Relaxed crystal structures

EuNiN (P42/mmc), relaxed in r2SCAN:
{"group": "P4_2/mmc", "cell": {"a": 3.61, "c": 7.162}, "sites": [["Eu", "2e", 0, 0, 0.25], ["Ni", "2b", 0.5, 0.5, 0], ["N", "2c", 0, 0.5, 0]]}

EuNiN (Pnma), relaxed in r2SCAN:
{"group": "Pnma", "cell": {"a": 8.707, "b": 12.815, "c": 5.106}, "sites": [["Eu", "4c", 0.0169, 0.25, -0.0026], ["Eu", "8d", 0.1615, 0.5864, 0.5112], ["Ni", "4a", 0, 0, 0], ["Ni", "8d", 0.1762, 0.1583, 0.5073], ["N", "4c", 0.2593, 0.25, 0.2653], ["N", "8d", 0.0879, 0.0791, 0.7546]]}

Gd3Ni2Si2N3 (I4/mmm), relaxed in r2SCAN:
{"group": "I4/mmm", "cell": {"a": 3.622, "c": 21.644}, "sites": [["Gd", "2a", 0, 0, 0], ["Gd", "4e", 0, 0, 0.3856], ["Ni", "4d", 0, 0.5, 0.25], ["Si", "4e", 0, 0, 0.189], ["N", "2b", 0, 0, 0.5], ["N", "4e", 0, 0, 0.1079]]}
